Relaxed surfaces of Ta7C16Zr10O2 (P-3m1)

Miller indices refer to the conventional cell with roughly a = 3.2 Å, c = 46.7 Å. A slab's termination, or an adsorbate's site, needn't be the most stable one. Unless it was free, the lattice is the bulk crystal's, which may come from another functional.

A (0001) slab with F added as an adsorbate (64 C, 1 F, 8 O, 28 Ta and 40 Zr atoms), relaxed in r2SCAN with the first 72 atoms held:
141
Lattice="6.4984 0 0 -3.2492 5.6278 0 0 0 59.4218" pbc="T T F"
O 0 1.876 6.227
O 3.249 1.876 6.227
O -1.625 4.69 6.227
O 1.625 4.69 6.227
Zr 1.625 0.938 7.167
Zr 4.874 0.938 7.167
Zr 0 3.752 7.167
Zr 3.249 3.752 7.167
C 0 0 8.574
C 3.249 0 8.574
C -1.625 2.814 8.574
C 1.625 2.814 8.574
Zr 0 1.876 9.95
Zr 3.249 1.876 9.95
Zr -1.625 4.69 9.95
Zr 1.625 4.69 9.95
C 1.625 0.938 11.348
C 4.874 0.938 11.348
C 0 3.752 11.348
C 3.249 3.752 11.348
Ta 0 0 12.599
Ta 3.249 0 12.599
Ta -1.625 2.814 12.599
Ta 1.625 2.814 12.599
C 0 1.876 13.849
C 3.249 1.876 13.849
C -1.625 4.69 13.849
C 1.625 4.69 13.849
Zr 1.625 0.938 15.238
Zr 4.874 0.938 15.238
Zr 0 3.752 15.238
Zr 3.249 3.752 15.238
C 0 0 16.64
C 3.249 0 16.64
C -1.625 2.814 16.64
C 1.625 2.814 16.64
Ta 0 1.876 17.889
Ta 3.249 1.876 17.889
Ta -1.625 4.69 17.889
Ta 1.625 4.69 17.889
C 1.625 0.938 19.13
C 4.874 0.938 19.13
C 0 3.752 19.13
C 3.249 3.752 19.13
Zr 0 0 20.53
Zr 3.249 0 20.53
Zr -1.625 2.814 20.53
Zr 1.625 2.814 20.53
C 0 1.876 21.93
C 3.249 1.876 21.93
C -1.625 4.69 21.93
C 1.625 4.69 21.93
Ta 1.625 0.938 23.17
Ta 4.874 0.938 23.17
Ta 0 3.752 23.17
Ta 3.249 3.752 23.17
C 0 0 24.421
C 3.249 0 24.421
C -1.625 2.814 24.421
C 1.625 2.814 24.421
Zr 0 1.876 25.817
Zr 3.249 1.876 25.817
Zr -1.625 4.69 25.817
Zr 1.625 4.69 25.817
C 1.625 0.938 27.214
C 4.874 0.938 27.214
C 0 3.752 27.214
C 3.249 3.752 27.214
Ta 0 0 28.461
Ta 3.249 0 28.461
Ta -1.625 2.814 28.461
Ta 1.625 2.814 28.461
C 0 1.876 29.707
C 3.249 1.876 29.707
C -1.625 4.69 29.707
C 1.625 4.69 29.707
Zr 1.625 0.938 31.102
Zr 4.874 0.938 31.102
Zr 0 3.752 31.102
Zr 3.249 3.752 31.102
C 0 0 32.503
C 3.249 0 32.503
C -1.625 2.814 32.503
C 1.625 2.814 32.503
Ta 0 1.876 33.747
Ta 3.249 1.876 33.747
Ta -1.625 4.69 33.747
Ta 1.625 4.69 33.747
C 1.624 0.938 34.995
C 4.874 0.938 34.995
C 0 3.752 34.995
C 3.249 3.752 34.995
Zr 0 0 36.399
Zr 3.249 0 36.399
Zr -1.625 2.814 36.399
Zr 1.625 2.814 36.399
C 0 1.876 37.787
C 3.249 1.876 37.787
C -1.625 4.69 37.787
C 1.625 4.69 37.787
Ta 1.625 0.938 39.039
Ta 4.874 0.938 39.039
Ta 0 3.752 39.039
Ta 3.249 3.752 39.039
C 0 0 40.283
C 3.249 0 40.283
C -1.625 2.814 40.283
C 1.625 2.814 40.283
Zr 0 1.876 41.675
Zr 3.249 1.876 41.676
Zr -1.624 4.69 41.676
Zr 1.624 4.69 41.676
C 1.624 0.938 43.08
C 4.874 0.938 43.08
C 0 3.751 43.08
C 3.249 3.752 43.079
Ta 0 0.001 44.325
Ta 3.249 0 44.332
Ta -1.624 2.814 44.325
Ta 1.624 2.814 44.325
C 0 1.876 45.575
C 3.249 1.877 45.573
C -1.626 4.689 45.573
C 1.626 4.689 45.573
Zr 1.613 0.945 47.02
Zr 4.886 0.945 47.02
Zr 0 3.738 47.02
Zr 3.249 3.752 47.002
C 3.249 0 48.291
C 1.627 2.815 48.34
C 4.871 2.815 48.34
C 3.249 5.625 48.34
Zr 3.249 1.887 49.729
Zr -1.635 4.684 49.729
Zr 1.635 4.684 49.729
Zr 0 1.876 50.307
O 1.747 0.867 50.682
O 4.751 0.867 50.682
O 3.249 3.752 50.662
O 0 3.893 50.682
F 0 1.876 52.225

A (0001) slab (64 C, 8 O, 28 Ta and 40 Zr atoms), relaxed in r2SCAN with the first 72 atoms held:
140
Lattice="6.4984 0 0 -3.2492 5.6278 0 0 0 59.4218" pbc="T T F"
O 0 1.876 6.227
O 3.249 1.876 6.227
O -1.625 4.69 6.227
O 1.625 4.69 6.227
Zr 1.625 0.938 7.167
Zr 4.874 0.938 7.167
Zr 0 3.752 7.167
Zr 3.249 3.752 7.167
C 0 0 8.574
C 3.249 0 8.574
C -1.625 2.814 8.574
C 1.625 2.814 8.574
Zr 0 1.876 9.95
Zr 3.249 1.876 9.95
Zr -1.625 4.69 9.95
Zr 1.625 4.69 9.95
C 1.625 0.938 11.348
C 4.874 0.938 11.348
C 0 3.752 11.348
C 3.249 3.752 11.348
Ta 0 0 12.599
Ta 3.249 0 12.599
Ta -1.625 2.814 12.599
Ta 1.625 2.814 12.599
C 0 1.876 13.849
C 3.249 1.876 13.849
C -1.625 4.69 13.849
C 1.625 4.69 13.849
Zr 1.625 0.938 15.238
Zr 4.874 0.938 15.238
Zr 0 3.752 15.238
Zr 3.249 3.752 15.238
C 0 0 16.64
C 3.249 0 16.64
C -1.625 2.814 16.64
C 1.625 2.814 16.64
Ta 0 1.876 17.889
Ta 3.249 1.876 17.889
Ta -1.625 4.69 17.889
Ta 1.625 4.69 17.889
C 1.625 0.938 19.13
C 4.874 0.938 19.13
C 0 3.752 19.13
C 3.249 3.752 19.13
Zr 0 0 20.53
Zr 3.249 0 20.53
Zr -1.625 2.814 20.53
Zr 1.625 2.814 20.53
C 0 1.876 21.93
C 3.249 1.876 21.93
C -1.625 4.69 21.93
C 1.625 4.69 21.93
Ta 1.625 0.938 23.17
Ta 4.874 0.938 23.17
Ta 0 3.752 23.17
Ta 3.249 3.752 23.17
C 0 0 24.421
C 3.249 0 24.421
C -1.625 2.814 24.421
C 1.625 2.814 24.421
Zr 0 1.876 25.817
Zr 3.249 1.876 25.817
Zr -1.625 4.69 25.817
Zr 1.625 4.69 25.817
C 1.625 0.938 27.214
C 4.874 0.938 27.214
C 0 3.752 27.214
C 3.249 3.752 27.214
Ta 0 0 28.461
Ta 3.249 0 28.461
Ta -1.625 2.814 28.461
Ta 1.625 2.814 28.461
C 0 1.876 29.708
C 3.249 1.876 29.708
C -1.625 4.69 29.708
C 1.625 4.69 29.708
Zr 1.625 0.938 31.109
Zr 4.874 0.938 31.109
Zr 0 3.752 31.109
Zr 3.249 3.752 31.108
C 0 0 32.508
C 3.249 0 32.508
C -1.625 2.814 32.508
C 1.625 2.814 32.508
Ta 0 1.876 33.753
Ta 3.249 1.876 33.751
Ta -1.625 4.69 33.751
Ta 1.625 4.69 33.751
C 1.624 0.938 35.005
C 4.874 0.938 35.005
C 0 3.751 35.005
C 3.249 3.752 35.005
Zr 0 0 36.404
Zr 3.249 0 36.405
Zr -1.625 2.814 36.404
Zr 1.625 2.814 36.404
C 0 1.876 37.797
C 3.249 1.876 37.797
C -1.625 4.69 37.797
C 1.625 4.69 37.797
Ta 1.625 0.938 39.054
Ta 4.874 0.938 39.054
Ta 0 3.752 39.054
Ta 3.249 3.752 39.054
C 0 0 40.293
C 3.249 0 40.294
C -1.624 2.814 40.293
C 1.624 2.814 40.293
Zr 0 1.876 41.692
Zr 3.249 1.876 41.692
Zr -1.625 4.69 41.692
Zr 1.625 4.69 41.692
C 1.625 0.938 43.091
C 4.874 0.938 43.091
C 0 3.752 43.091
C 3.249 3.752 43.091
Ta 0 0 44.334
Ta 3.249 0 44.334
Ta -1.625 2.814 44.334
Ta 1.625 2.814 44.334
C 0 1.876 45.588
C 3.249 1.876 45.588
C -1.624 4.69 45.588
C 1.624 4.69 45.588
Zr 1.624 0.938 46.987
Zr 4.874 0.938 46.987
Zr 0 3.751 46.987
Zr 3.249 3.752 46.986
C 0 0 48.36
C 3.249 0 48.363
C -1.625 2.814 48.36
C 1.625 2.814 48.36
Zr 0 1.876 49.768
Zr 3.249 1.876 49.766
Zr -1.624 4.69 49.766
Zr 1.624 4.69 49.766
O 1.623 0.939 50.707
O 4.875 0.939 50.707
O 0 3.75 50.707
O 3.249 3.752 50.708
